Relaxed structures from a DFT study of an N vacancy near the interface of Al2O3 on GaN(0001)

They can include metastable forms and reference structures, such as a clean host or a free molecule. Learned potentials proposed many of the starting structures, and made any amorphous part.

A periodic cell (Al52Ga75H4N74O79, charge +1), relaxed in HSE06:
284
Lattice="11.4785 0 0 -0.4415 11.47 0 -0.3313 -0.3754 23.6772" pbc="T T T"
N 0.788 10.09 0.042
N 8.742 2.458 0.093
N 2.524 4.007 0.085
N 10.95 4.789 0.122
N 7.858 5.503 0.053
N 6.535 0.174 0.238
N 0.326 1.695 0.202
N 4.745 6.266 0.172
N 6.961 8.549 0.158
N 3.903 9.368 0.187
N 1.68 7.065 0.257
N 10.037 7.828 0.297
N 9.149 10.897 0.283
Ga 7.329 3.727 0.357
Ga 5.149 1.471 0.682
Ga 2.152 2.197 0.707
Ga 2.541 10.627 0.743
Ga 8.293 0.733 0.85
Ga 10.474 3.022 0.774
Ga 4.299 4.481 0.76
Ga 1.223 5.247 0.801
Ga 9.58 6.001 0.807
Ga 6.544 6.751 0.778
Ga 3.477 7.579 0.819
Ga 0.337 8.359 0.836
Ga 5.665 9.824 0.829
Ga 10.963 11.34 0.799
Ga 8.682 9.087 0.885
N 5.206 1.465 2.671
N 2.107 2.21 2.677
N 10.47 2.987 2.724
N 4.339 4.486 2.72
N 1.234 5.263 2.744
N 6.543 6.753 2.738
N 2.545 10.632 2.709
N 10.95 11.382 2.74
N 8.279 0.734 2.777
N 9.595 5.998 2.757
N 3.442 7.564 2.756
N 0.349 8.331 2.77
N 8.72 9.102 2.807
N 5.654 9.851 2.765
Ga 6.51 0.183 3.377
Ga 3.431 0.946 3.351
Ga 0.345 1.701 3.366
Ga 8.705 2.516 3.41
Ga 5.673 3.226 3.359
Ga 2.556 3.976 3.37
Ga 10.949 4.755 3.398
Ga 7.841 5.468 3.395
Ga 4.763 6.278 3.37
Ga 1.674 7.048 3.398
Ga 10.052 7.809 3.396
Ga 6.963 8.562 3.412
Ga 3.869 9.361 3.377
Ga 0.795 10.117 3.405
Ga 9.179 10.899 3.404
N 6.521 0.181 5.318
N 3.428 0.94 5.303
N 0.348 1.698 5.317
N 8.74 2.475 5.346
N 5.656 3.227 5.302
N 2.547 3.985 5.321
N 10.948 4.75 5.343
N 7.851 5.511 5.329
N 4.762 6.292 5.315
N 1.666 7.044 5.342
N 10.063 7.807 5.339
N 6.969 8.584 5.348
N 3.868 9.358 5.323
N 0.785 10.109 5.344
N 9.184 10.886 5.345
Ga 4.316 4.505 5.937
Ga 11.393 -0.082 5.998
Ga 8.288 0.676 5.976
Ga 5.189 1.442 5.958
Ga 2.107 2.203 5.981
Ga 10.519 2.967 5.993
Ga 7.41 3.739 5.985
Ga 1.231 5.263 5.995
Ga 9.621 6.026 5.978
Ga 6.529 6.798 5.963
Ga 3.432 7.57 5.959
Ga 0.347 8.323 5.991
Ga 8.748 9.093 5.98
Ga 5.635 9.867 5.965
Ga 2.546 10.63 5.979
N -0.071 -0.093 7.949
N 8.296 0.671 7.919
N 5.179 1.452 7.897
N 2.1 2.201 7.935
N 10.523 2.953 7.945
N 7.417 3.741 7.917
N 4.317 4.511 7.873
N 9.612 6.021 7.92
N 6.545 6.813 7.898
N 3.43 7.574 7.902
N 0.351 8.314 7.94
N 8.769 9.092 7.924
N 5.636 9.882 7.906
N 2.536 10.63 7.923
N 1.221 5.26 7.96
Ga 8.743 2.452 8.55
Ga 5.636 3.234 8.514
Ga 2.574 3.979 8.549
Ga 4.771 6.301 8.495
Ga 6.982 8.618 8.52
Ga 3.866 9.365 8.543
Ga 6.515 0.202 8.561
Ga 3.425 0.932 8.588
Ga 0.354 1.669 8.636
Ga 10.91 4.75 8.586
Ga 7.847 5.531 8.568
Ga 1.68 7.057 8.579
Ga 10.07 7.791 8.588
Ga 0.794 10.085 8.616
Ga 9.199 10.88 8.583
N 5.635 3.257 10.434
N 4.786 6.321 10.414
N 6.994 8.668 10.447
N 6.492 0.25 10.504
N 3.402 0.929 10.539
N 8.746 2.458 10.48
N 2.604 3.978 10.506
N 7.818 5.535 10.523
N 10.075 7.756 10.538
N 3.857 9.378 10.48
N 9.223 10.889 10.527
N 0.351 1.639 10.628
N 10.88 4.747 10.555
N 1.702 7.031 10.559
N 0.807 10.021 10.578
Ga 1.228 5.219 11.006
Ga 10.48 2.932 11.145
Ga 7.396 3.721 11.053
Ga 4.381 4.559 11.074
Ga 6.516 6.872 11.072
Ga 3.495 7.589 11.086
Ga 8.779 9.111 11.092
Ga 5.636 9.923 11.061
Ga 8.286 0.675 11.172
Ga 5.152 1.522 11.168
Ga 2.128 2.217 11.209
Ga 2.543 10.616 11.209
Ga 9.539 6.024 11.272
Ga 0.344 8.239 11.252
Ga -0.504 11.273 11.298
H 8.328 0.643 12.712
O 1.101 5.034 12.836
O 6.594 7.393 12.833
O 4.803 1.935 12.938
O 7.321 3.371 12.874
O 4.772 4.778 12.917
O 3.892 7.506 12.885
O 9.086 8.966 12.921
O 5.339 9.992 12.875
O 1.838 2.464 13.05
O 10.398 3.008 13.079
O 9.039 6.14 13.13
O -0.237 10.715 13.095
O 2.564 10.841 13.094
O 0.234 7.858 13.162
Al 5.605 3.305 13.738
Al 8.151 7.679 13.66
Al 0.51 3.596 13.788
Al 5.303 8.381 13.803
Al 8.729 2.901 13.882
Al 4.036 6.072 13.915
Al 0.843 6.383 13.936
Al 4.174 10.887 13.933
Al 10.581 9.209 14.063
Al 1.138 11.142 14.309
Al 2.835 2.403 14.535
O 8.663 1.336 14.759
O -0.287 5.239 14.823
O 2.434 6.202 14.759
Al 9.342 5.74 14.903
O 6.976 8.622 14.851
O 5.536 0.466 15.006
O 4.116 3.594 14.99
O 4.258 9.419 14.971
O 5.091 6.863 15.059
O 9.651 7.623 15.101
O 0.421 0.785 15.184
O 3.04 0.75 15.224
O 6.654 2.976 15.22
O 8.978 4.022 15.176
O 0.718 9.631 15.236
O 9.453 10.245 15.216
Al 10.149 0.499 15.374
O 1.346 3.151 15.367
Al 7.025 1.174 15.582
O 7.537 5.946 15.66
Al 7.971 9.639 15.934
Al 6.508 7.325 16.118
Al 7.469 4.223 16.276
Al 4.505 0.834 16.487
Al 2.426 6.485 16.507
Al 0.622 1.972 16.636
Al -0.155 5.054 16.621
O 7.265 11.094 16.55
Al 4.345 3.957 16.713
Al 4.073 9.154 16.657
O 2.588 8.212 16.849
O 10.335 1.422 16.859
O 0.758 6.473 16.91
Al 0.984 9.1 16.888
O 9.739 5.824 16.962
Al 9.624 7.609 17.006
O 7.979 8.279 17.081
O 6.149 1.432 17.197
O 3.816 2.363 17.265
O 5.921 4.521 17.349
O 3.237 5.209 17.416
O 5.333 8.056 17.351
O 10.779 8.888 17.436
O -0.031 3.547 17.515
O 3.978 10.75 17.459
O 8.506 3.82 17.769
Al 9.566 2.461 18.024
Al 7.149 0.361 18.065
O 1.521 1.411 18.14
O 1.557 9.854 18.478
Al 9.069 5.361 18.678
O 8.488 1.189 18.761
Al 3.233 2.302 18.922
O 9.698 7.218 19.005
Al 5.069 7.685 19.063
Al 10.273 9.297 19.11
Al 1.531 -0.028 19.215
Al 5.879 4.646 19.155
O 5.908 10.8 19.252
O -0.63 11.018 19.3
Al 0.298 3.471 19.39
O 2.121 3.683 19.352
Al 2.927 5.319 19.367
O 4.648 6.016 19.419
O 3.745 8.817 19.436
O 8.686 10.119 19.375
Al 4.088 10.655 19.351
O 10.553 2.196 19.513
O 10.698 4.957 19.469
O 1.673 6.644 19.47
O 3.388 0.605 19.605
O 4.795 3.283 19.649
Al 9.86 0.491 19.663
O 7.524 5.208 19.682
Al 1.939 8.447 19.654
Al -0.198 6.668 19.815
O 6.489 8.101 19.949
Al 7.11 9.69 19.87
O 0.109 8.506 20.087
O 1.575 -0.279 21.142
O 0.535 3.623 21.32
O 3.053 5.127 21.302
O 3.976 10.63 21.328
O 9.319 0.624 21.404
O 6.736 2.156 21.392
Al 5.203 2.96 21.474
O 5.804 4.777 21.542
O 2.034 8.655 21.474
O 3.407 2.288 21.557
O 8.961 3.869 21.577
Al 7.6 5.142 21.573
O 10.782 6.324 21.563
O 7.238 9.757 21.643
Al 3.161 0.457 21.673
O 8.014 6.914 21.731
O 4.825 7.644 21.754
O 10.025 9.258 21.757
Al 0.473 9.591 21.766
Al 8.379 2.131 21.851
Al 2.234 3.644 21.867
Al 10.611 4.531 21.908
Al 6.624 8.069 21.891
Al 4.475 5.901 21.983
Al 3.66 9.01 22.005
Al 9.625 7.524 22.146
Al 8.763 10.472 22.138
H 6.234 -0.24 22.897
H -0.024 1.303 22.86
H 1.345 6.72 22.916
N 3.086 0.515 23.659
N 5.22 2.857 23.661

A periodic cell (Al52Ga75H4N74O79, net moment 1 μB), relaxed in HSE06:
284
Lattice="11.4785 0 0 -0.4415 11.47 0 -0.3313 -0.3754 23.6772" pbc="T T T"
N 0.778 10.086 0.043
N 8.705 2.478 0.129
N 2.498 4.003 0.066
N 10.941 4.79 0.128
N 7.84 5.466 0.068
N 6.537 0.169 0.239
N 0.31 1.692 0.197
N 4.744 6.263 0.171
N 6.955 8.538 0.172
N 3.9 9.366 0.191
N 1.679 7.065 0.26
N 10.029 7.828 0.304
N 9.134 10.902 0.301
Ga 5.135 1.466 0.644
Ga 7.232 3.707 0.609
Ga 2.139 2.194 0.696
Ga 4.281 4.468 0.727
Ga 2.533 10.623 0.744
Ga 10.454 3.021 0.78
Ga 1.214 5.246 0.802
Ga 9.56 5.995 0.815
Ga 6.553 6.727 0.797
Ga 3.48 7.573 0.823
Ga 0.332 8.355 0.84
Ga 5.666 9.823 0.834
Ga 10.953 11.34 0.805
Ga 8.286 0.756 0.88
Ga 8.675 9.088 0.897
N 5.189 1.431 2.636
N 2.117 2.204 2.667
N 10.522 2.991 2.725
N 4.313 4.492 2.689
N 1.248 5.27 2.744
N 2.548 10.624 2.708
N 10.955 11.383 2.746
N 8.291 0.79 2.806
N 9.639 6.028 2.76
N 6.586 6.712 2.759
N 3.462 7.564 2.759
N 0.365 8.337 2.773
N 8.728 9.117 2.818
N 5.673 9.845 2.77
Ga 5.719 3.233 3.198
Ga 3.44 0.943 3.337
Ga 6.523 0.196 3.366
Ga 0.361 1.704 3.363
Ga 8.732 2.623 3.437
Ga 2.563 3.974 3.357
Ga 10.967 4.763 3.395
Ga 7.92 5.391 3.424
Ga 4.788 6.262 3.356
Ga 1.691 7.05 3.394
Ga 10.067 7.821 3.398
Ga 6.977 8.538 3.413
Ga 3.884 9.362 3.373
Ga 0.802 10.12 3.405
Ga 9.175 10.925 3.408
N 5.692 3.235 5.217
N 6.536 0.184 5.314
N 3.444 0.944 5.295
N 0.366 1.698 5.321
N 2.563 3.985 5.314
N 4.777 6.293 5.309
N 1.681 7.047 5.342
N 10.08 7.814 5.347
N 3.881 9.36 5.323
N 0.8 10.114 5.348
N 8.77 2.468 5.385
N 10.966 4.754 5.35
N 7.873 5.531 5.367
N 6.981 8.589 5.352
N 9.198 10.886 5.352
Ga 5.212 1.466 5.918
Ga 4.35 4.493 5.898
Ga -0.073 -0.078 5.997
Ga 8.303 0.68 5.974
Ga 2.124 2.204 5.972
Ga 10.539 2.97 6
Ga 7.427 3.742 5.966
Ga 1.251 5.264 5.989
Ga 9.641 6.032 5.986
Ga 6.543 6.802 5.962
Ga 3.45 7.568 5.95
Ga 0.363 8.328 5.989
Ga 8.76 9.095 5.978
Ga 5.648 9.874 5.955
Ga 2.563 10.636 5.972
N 8.307 0.669 7.925
N 5.192 1.461 7.874
N 2.113 2.203 7.933
N 7.426 3.743 7.913
N 4.334 4.509 7.851
N 9.629 6.025 7.932
N 6.553 6.819 7.905
N 3.442 7.575 7.9
N 0.364 8.317 7.943
N 8.78 9.094 7.928
N 5.646 9.885 7.903
N 2.549 10.633 7.92
N -0.059 -0.091 7.952
N 10.54 2.957 7.956
N 1.237 5.263 7.96
Ga 6.522 0.208 8.548
Ga 8.753 2.456 8.54
Ga 5.648 3.237 8.504
Ga 2.592 3.981 8.536
Ga 4.782 6.297 8.485
Ga 6.991 8.622 8.516
Ga 3.878 9.366 8.535
Ga 3.442 0.937 8.574
Ga 0.368 1.671 8.635
Ga 10.925 4.753 8.588
Ga 7.858 5.533 8.559
Ga 1.693 7.059 8.575
Ga 10.082 7.795 8.59
Ga 0.807 10.088 8.613
Ga 9.209 10.882 8.582
N 5.641 3.259 10.429
N 4.793 6.319 10.41
N 7.002 8.673 10.448
N 6.497 0.253 10.495
N 3.411 0.931 10.532
N 8.752 2.461 10.477
N 2.613 3.98 10.501
N 7.826 5.537 10.521
N 10.083 7.759 10.543
N 3.864 9.379 10.476
N 9.232 10.89 10.528
N 0.359 1.639 10.631
N 10.889 4.748 10.56
N 1.71 7.032 10.56
N 0.816 10.022 10.579
Ga 7.402 3.723 11.05
Ga 1.237 5.219 11.006
Ga 10.485 2.932 11.143
Ga 4.388 4.559 11.072
Ga 6.524 6.875 11.065
Ga 3.503 7.59 11.078
Ga 8.786 9.114 11.092
Ga 5.643 9.928 11.056
Ga 8.291 0.678 11.164
Ga 5.16 1.524 11.161
Ga 2.137 2.219 11.204
Ga 2.552 10.619 11.205
Ga 9.546 6.026 11.272
Ga 0.352 8.24 11.253
Ga -0.496 11.274 11.297
H 8.324 0.64 12.705
O 1.099 5.033 12.837
O 6.596 7.393 12.829
O 4.812 1.928 12.934
O 7.318 3.373 12.873
O 4.763 4.772 12.923
O 3.897 7.511 12.879
O 9.087 8.968 12.922
O 5.342 9.999 12.872
O 1.845 2.465 13.045
O 10.397 3.006 13.082
O 9.04 6.14 13.133
O -0.235 10.712 13.095
O 2.565 10.842 13.094
O 0.233 7.855 13.164
Al 5.601 3.3 13.743
Al 8.153 7.679 13.66
Al 0.51 3.593 13.787
Al 5.307 8.386 13.799
Al 8.723 2.903 13.884
Al 4.038 6.078 13.91
Al 0.839 6.379 13.939
Al 4.175 10.893 13.932
Al 10.579 9.21 14.066
Al 1.136 11.138 14.315
Al 2.83 2.399 14.538
O 8.652 1.332 14.752
O -0.29 5.237 14.826
O 2.436 6.2 14.751
O 6.973 8.624 14.848
Al 9.336 5.74 14.911
O 5.526 0.472 15.012
O 4.119 3.574 15.005
O 4.262 9.422 14.967
O 5.089 6.868 15.055
O 9.638 7.625 15.103
O 3.034 0.748 15.227
O 0.418 0.782 15.184
O 6.653 2.975 15.223
O 8.967 4.025 15.177
O 0.707 9.622 15.236
O 9.447 10.251 15.214
Al 10.145 0.507 15.368
O 1.346 3.146 15.359
Al 7.018 1.173 15.587
O 7.526 5.945 15.669
Al 7.967 9.641 15.932
Al 6.503 7.328 16.12
Al 7.457 4.223 16.286
Al 4.494 0.838 16.5
Al 2.428 6.491 16.498
O 7.253 11.091 16.547
Al 0.617 1.981 16.64
Al -0.158 5.075 16.629
Al 4.336 3.948 16.733
Al 4.072 9.156 16.654
O 10.322 1.455 16.836
O 2.592 8.215 16.835
O 0.749 6.514 16.875
Al 0.968 9.071 16.885
O 9.731 5.827 16.961
Al 9.608 7.609 17.017
O 7.965 8.282 17.079
O 6.143 1.43 17.202
O 3.804 2.357 17.295
O 5.912 4.511 17.371
O 3.221 5.21 17.409
O 5.326 8.055 17.351
O 10.758 8.894 17.437
O -0.009 3.567 17.509
O 3.974 10.747 17.457
O 8.499 3.82 17.769
Al 9.543 2.453 18.026
Al 7.137 0.351 18.069
O 1.493 1.403 18.135
O 1.535 9.839 18.471
Al 9.053 5.358 18.691
O 8.484 1.173 18.75
Al 3.258 2.311 18.977
O 9.682 7.221 19.001
Al 5.06 7.682 19.066
Al 10.258 9.306 19.114
Al 1.515 -0.033 19.201
Al 5.876 4.643 19.195
O 2.112 3.688 19.35
O 5.896 10.788 19.252
O -0.651 11.024 19.299
Al 0.289 3.475 19.383
Al 2.913 5.323 19.372
O 4.633 6.016 19.414
O 3.729 8.81 19.427
O 8.669 10.116 19.385
Al 4.076 10.645 19.354
O 10.541 2.202 19.502
O 10.69 4.965 19.451
O 1.652 6.646 19.459
O 3.372 0.582 19.586
Al 9.844 0.502 19.688
O 4.784 3.279 19.668
O 7.525 5.203 19.7
Al 1.923 8.447 19.658
Al -0.219 6.669 19.822
Al 7.097 9.686 19.886
O 6.479 8.095 19.953
O 0.09 8.506 20.092
O 1.555 -0.296 21.129
O 6.723 2.119 21.336
O 0.512 3.632 21.307
O 3.037 5.132 21.302
O 3.956 10.62 21.322
O 9.297 0.633 21.423
O 3.342 2.269 21.498
Al 5.204 2.94 21.515
O 5.794 4.781 21.521
O 2.022 8.646 21.477
O 8.95 3.86 21.59
Al 7.586 5.12 21.634
O 10.76 6.321 21.562
Al 3.132 0.446 21.665
O 8 6.904 21.747
O 7.224 9.749 21.655
O 4.813 7.642 21.753
O 10.005 9.26 21.764
Al 0.456 9.585 21.771
Al 8.328 2.142 21.907
Al 2.211 3.641 21.851
Al 10.592 4.525 21.924
Al 6.614 8.059 21.907
Al 4.467 5.895 21.986
Al 3.648 9.005 22.012
Al 9.608 7.523 22.157
Al 8.744 10.478 22.157
H 6.265 -0.251 22.899
H -0.045 1.296 22.856
H 1.346 6.721 22.919
N 3.063 0.504 23.64
N 5.164 2.842 23.551

A periodic cell (Al52Ga75H4N74O79, charge -1), relaxed in HSE06:
284
Lattice="11.4785 0 0 -0.4415 11.47 0 -0.3313 -0.3754 23.6772" pbc="T T T"
N 0.769 10.082 0.046
N 8.684 2.491 0.149
N 2.476 3.999 0.051
N 10.933 4.792 0.139
N 7.826 5.44 0.078
N 6.538 0.166 0.238
N 0.296 1.69 0.199
N 4.743 6.261 0.17
N 6.95 8.529 0.184
N 3.898 9.365 0.198
N 1.678 7.065 0.267
N 10.023 7.827 0.312
N 9.123 10.906 0.317
Ga 5.123 1.459 0.615
Ga 2.127 2.191 0.692
Ga 7.142 3.683 0.734
Ga 4.265 4.46 0.704
Ga 2.526 10.62 0.747
Ga 10.438 3.02 0.796
Ga 1.207 5.244 0.809
Ga 9.543 5.988 0.833
Ga 6.56 6.706 0.819
Ga 3.483 7.569 0.831
Ga 0.327 8.351 0.849
Ga 5.668 9.823 0.844
Ga 10.945 11.341 0.814
Ga 8.279 0.779 0.908
Ga 8.671 9.09 0.911
N 5.17 1.398 2.609
N 2.126 2.198 2.662
N 10.568 2.994 2.732
N 4.284 4.497 2.667
N 1.26 5.277 2.748
N 2.549 10.618 2.71
N 8.299 0.839 2.831
N 9.676 6.057 2.769
N 6.62 6.675 2.778
N 3.48 7.564 2.765
N 0.38 8.343 2.78
N 8.734 9.13 2.831
N 5.69 9.841 2.778
N 10.959 11.383 2.754
Ga 5.768 3.242 3.012
Ga 3.448 0.94 3.329
Ga 4.809 6.244 3.348
Ga 6.533 0.211 3.359
Ga 0.373 1.705 3.364
Ga 2.569 3.971 3.351
Ga 10.983 4.772 3.396
Ga 1.706 7.052 3.395
Ga 10.078 7.833 3.404
Ga 6.989 8.515 3.416
Ga 3.896 9.364 3.372
Ga 0.807 10.123 3.408
Ga 9.168 10.952 3.413
Ga 8.75 2.739 3.469
Ga 7.998 5.303 3.458
N 5.723 3.243 5.158
N 6.548 0.187 5.313
N 3.458 0.946 5.293
N 0.383 1.699 5.328
N 2.578 3.985 5.314
N 4.791 6.294 5.308
N 1.694 7.051 5.346
N 3.891 9.362 5.326
N 8.797 2.462 5.427
N 10.983 4.759 5.36
N 7.894 5.552 5.41
N 10.097 7.823 5.357
N 6.991 8.593 5.359
N 0.813 10.118 5.354
N 9.21 10.888 5.36
Ga 5.234 1.491 5.886
Ga 4.381 4.481 5.866
Ga 3.466 7.567 5.945
Ga 5.66 9.881 5.949
Ga -0.063 -0.074 5.997
Ga 8.316 0.686 5.973
Ga 2.141 2.205 5.968
Ga 10.557 2.972 6.009
Ga 7.441 3.746 5.95
Ga 1.268 5.264 5.987
Ga 9.658 6.04 5.996
Ga 6.557 6.805 5.962
Ga 0.378 8.332 5.991
Ga 8.771 9.098 5.977
Ga 2.578 10.643 5.968
N 4.347 4.508 7.838
N 8.317 0.668 7.933
N 5.204 1.468 7.861
N 2.125 2.205 7.935
N 7.434 3.745 7.915
N 9.646 6.03 7.947
N 6.56 6.825 7.914
N 3.453 7.576 7.901
N 0.376 8.321 7.949
N 8.79 9.096 7.933
N 5.654 9.889 7.903
N 2.56 10.636 7.922
N -0.048 -0.089 7.958
N 10.557 2.96 7.971
N 1.251 5.265 7.965
Ga 6.529 0.213 8.538
Ga 8.762 2.459 8.532
Ga 5.659 3.24 8.496
Ga 2.608 3.983 8.528
Ga 4.791 6.294 8.478
Ga 6.999 8.626 8.514
Ga 3.889 9.368 8.53
Ga 3.458 0.941 8.565
Ga 0.381 1.674 8.637
Ga 10.94 4.755 8.592
Ga 7.868 5.535 8.551
Ga 1.704 7.061 8.573
Ga 10.093 7.799 8.593
Ga 0.819 10.092 8.612
Ga 9.218 10.885 8.581
N 5.646 3.261 10.428
N 4.799 6.318 10.41
N 7.008 8.677 10.45
N 6.503 0.256 10.491
N 3.42 0.932 10.53
N 8.758 2.464 10.477
N 2.621 3.981 10.501
N 7.833 5.539 10.522
N 10.09 7.762 10.549
N 3.872 9.381 10.476
N 9.24 10.892 10.532
N 0.368 1.64 10.637
N 10.897 4.75 10.567
N 1.717 7.033 10.563
N 0.825 10.024 10.582
Ga 7.407 3.725 11.047
Ga 1.245 5.219 11.006
Ga 10.49 2.933 11.142
Ga 4.394 4.559 11.072
Ga 6.531 6.878 11.059
Ga 3.511 7.591 11.073
Ga 8.792 9.117 11.092
Ga 5.649 9.932 11.052
Ga 8.297 0.681 11.158
Ga 5.169 1.525 11.156
Ga 2.146 2.22 11.203
Ga 2.56 10.622 11.205
Ga 9.551 6.027 11.272
Ga 0.36 8.242 11.255
Ga -0.488 11.275 11.298
H 8.324 0.641 12.699
O 1.097 5.03 12.839
O 6.598 7.392 12.828
O 4.823 1.917 12.932
O 7.314 3.375 12.873
O 4.754 4.764 12.933
O 3.901 7.515 12.876
O 9.088 8.969 12.924
O 5.346 10.005 12.871
O 1.85 2.465 13.046
O 10.395 3.003 13.085
O 9.041 6.14 13.137
O -0.233 10.71 13.098
O 2.566 10.844 13.098
O 0.233 7.853 13.167
Al 5.597 3.292 13.748
Al 8.154 7.679 13.66
Al 0.508 3.59 13.787
Al 5.311 8.39 13.796
Al 8.717 2.903 13.885
Al 4.039 6.083 13.906
Al 0.835 6.376 13.942
Al 4.178 10.898 13.931
Al 10.578 9.211 14.068
Al 1.133 11.136 14.322
Al 2.821 2.395 14.548
O 8.641 1.33 14.748
O 2.438 6.197 14.744
O -0.293 5.237 14.831
O 6.971 8.624 14.845
Al 9.332 5.739 14.917
O 5.513 0.477 15.022
O 4.12 3.55 15.023
O 4.267 9.424 14.963
O 5.087 6.871 15.053
O 9.629 7.627 15.105
O 3.022 0.746 15.239
O 0.41 0.781 15.184
O 6.651 2.974 15.227
O 8.958 4.026 15.177
O 0.699 9.616 15.237
O 9.44 10.255 15.213
Al 10.137 0.511 15.366
O 1.341 3.144 15.357
Al 7.01 1.173 15.592
O 7.517 5.944 15.676
Al 7.962 9.643 15.931
Al 6.498 7.331 16.122
Al 7.446 4.222 16.294
Al 4.48 0.842 16.517
Al 2.43 6.494 16.49
O 7.242 11.089 16.547
Al 0.608 1.985 16.644
Al -0.16 5.089 16.636
Al 4.072 9.157 16.65
O 10.308 1.473 16.823
Al 4.326 3.935 16.754
O 2.595 8.215 16.822
O 0.743 6.543 16.85
Al 0.956 9.043 16.884
O 9.725 5.831 16.959
Al 9.595 7.61 17.024
O 7.954 8.283 17.077
O 6.138 1.43 17.209
O 3.792 2.351 17.333
O 5.905 4.504 17.385
O 3.21 5.211 17.402
O 5.322 8.054 17.351
O 10.741 8.897 17.436
O -0.002 3.578 17.503
O 3.974 10.741 17.455
O 8.494 3.821 17.768
Al 9.527 2.449 18.029
Al 7.128 0.344 18.073
O 1.462 1.392 18.131
O 1.518 9.823 18.463
O 8.48 1.164 18.745
Al 9.043 5.358 18.697
Al 3.268 2.314 19.038
O 9.67 7.227 18.998
Al 5.053 7.681 19.068
Al 10.242 9.306 19.118
Al 1.501 -0.043 19.188
Al 5.877 4.65 19.221
O 2.102 3.699 19.338
O 5.887 10.782 19.256
O -0.669 11.023 19.295
Al 0.28 3.482 19.379
O 10.687 4.976 19.428
Al 2.901 5.329 19.373
O 4.62 6.016 19.405
O 3.717 8.804 19.42
O 8.654 10.113 19.385
Al 4.067 10.635 19.356
O 10.53 2.207 19.497
O 1.637 6.649 19.452
O 3.357 0.556 19.564
Al 9.834 0.506 19.701
O 4.787 3.279 19.682
O 7.528 5.207 19.705
Al 1.911 8.447 19.663
Al -0.234 6.672 19.829
Al 7.087 9.683 19.9
O 6.471 8.094 19.957
O 0.076 8.505 20.098
O 1.536 -0.314 21.116
O 6.729 2.118 21.305
O 0.494 3.647 21.295
O 3.03 5.132 21.298
O 3.939 10.614 21.317
O 9.286 0.634 21.433
O 3.268 2.249 21.417
Al 5.212 2.937 21.517
O 5.792 4.793 21.501
O 2.013 8.639 21.48
O 8.947 3.861 21.596
O 10.743 6.319 21.561
Al 3.103 0.435 21.658
Al 7.58 5.112 21.682
O 7.215 9.746 21.666
Al 2.191 3.639 21.843
O 7.991 6.903 21.756
O 4.803 7.642 21.752
O 9.99 9.261 21.769
Al 0.442 9.578 21.779
Al 8.31 2.152 21.942
Al 10.58 4.524 21.946
Al 6.605 8.053 21.925
Al 4.462 5.892 21.992
Al 3.638 9.002 22.023
Al 9.595 7.522 22.17
Al 8.732 10.483 22.176
H 6.29 -0.262 22.9
H -0.063 1.291 22.858
H 1.348 6.722 22.926
N 5.11 2.829 23.471
N 3.042 0.495 23.621
